Relaxed crystal structures

ThCoSi3 (I4mm), relaxed in r2SCAN+rVV10:
{"group": "I4mm", "cell": {"a": 4.145, "c": 9.432}, "sites": [["Th", "2a", 0, 0, 0], ["Co", "2a", 0, 0, 0.3404], ["Si", "2a", 0, 0, 0.5804], ["Si", "4b", 0, 0.5, 0.2418]]}

ThIrSn3 (I4mm), relaxed in r2SCAN+rVV10:
{"group": "I4mm", "cell": {"a": 4.786, "c": 10.694}, "sites": [["Th", "2a", 0, 0, 0], ["Ir", "2a", 0, 0, 0.3205], ["Sn", "2a", 0, 0, 0.5577], ["Sn", "4b", 0, 0.5, 0.2299]]}

ThIrGe3 (I4mm), relaxed in r2SCAN+rVV10:
{"group": "I4mm", "cell": {"a": 4.431, "c": 9.852}, "sites": [["Th", "2a", 0, 0, 0], ["Ir", "2a", 0, 0, 0.3372], ["Ge", "2a", 0, 0, 0.581], ["Ge", "4b", 0, 0.5, 0.2338]]}

ThPtGe3 (I4mm), relaxed in r2SCAN+rVV10:
{"group": "I4mm", "cell": {"a": 4.6, "c": 9.255}, "sites": [["Th", "2a", 0, 0, 0], ["Pt", "2a", 0, 0, 0.3568], ["Ge", "2a", 0, 0, 0.6205], ["Ge", "4b", 0, 0.5, 0.2481]]}

ThPtGaGe2 (I4mm), relaxed in r2SCAN+rVV10:
{"group": "I4mm", "cell": {"a": 4.498, "c": 9.604}, "sites": [["Th", "2a", 0, 0, 0], ["Pt", "2a", 0, 0, 0.3552], ["Ga", "2a", 0, 0, 0.6077], ["Ge", "4b", 0, 0.5, 0.2431]]}

ThPtAlGe2 (I4mm), relaxed in r2SCAN+rVV10:
{"group": "I4mm", "cell": {"a": 4.517, "c": 9.513}, "sites": [["Th", "2a", 0, 0, 0], ["Pt", "2a", 0, 0, 0.3693], ["Al", "2a", 0, 0, 0.62], ["Ge", "4b", 0, 0.5, 0.251]]}

ThPd2GeSi (I4mm), relaxed in r2SCAN+rVV10:
{"group": "I4mm", "cell": {"a": 4.246, "c": 10.088}, "sites": [["Th", "2a", 0, 0, 0], ["Si", "2a", 0, 0, 0.3769], ["Ge", "2a", 0, 0, 0.6154], ["Pd", "4b", 0, 0.5, 0.2563]]}

ThRhGe3 (I4mm), relaxed in r2SCAN+rVV10:
{"group": "I4mm", "cell": {"a": 4.426, "c": 9.801}, "sites": [["Th", "2a", 0, 0, 0], ["Rh", "2a", 0, 0, 0.3368], ["Ge", "2a", 0, 0, 0.5805], ["Ge", "4b", 0, 0.5, 0.235]]}

ThPtAuGe2 (I4mm), relaxed in r2SCAN+rVV10:
{"group": "I4mm", "cell": {"a": 4.468, "c": 9.968}, "sites": [["Th", "2a", 0, 0, 0], ["Pt", "2a", 0, 0, 0.3545], ["Au", "2a", 0, 0, 0.6196], ["Ge", "4b", 0, 0.5, 0.2486]]}

ThPtGe2Si (I4mm), relaxed in r2SCAN+rVV10:
{"group": "I4mm", "cell": {"a": 4.542, "c": 9.159}, "sites": [["Th", "2a", 0, 0, 0], ["Pt", "2a", 0, 0, 0.3702], ["Si", "2a", 0, 0, 0.6269], ["Ge", "4b", 0, 0.5, 0.2486]]}

ThPtInGe2 (I4mm), relaxed in r2SCAN+rVV10:
{"group": "I4mm", "cell": {"a": 4.665, "c": 9.72}, "sites": [["Th", "2a", 0, 0, 0], ["Pt", "2a", 0, 0, 0.3433], ["In", "2a", 0, 0, 0.6085], ["Ge", "4b", 0, 0.5, 0.2533]]}
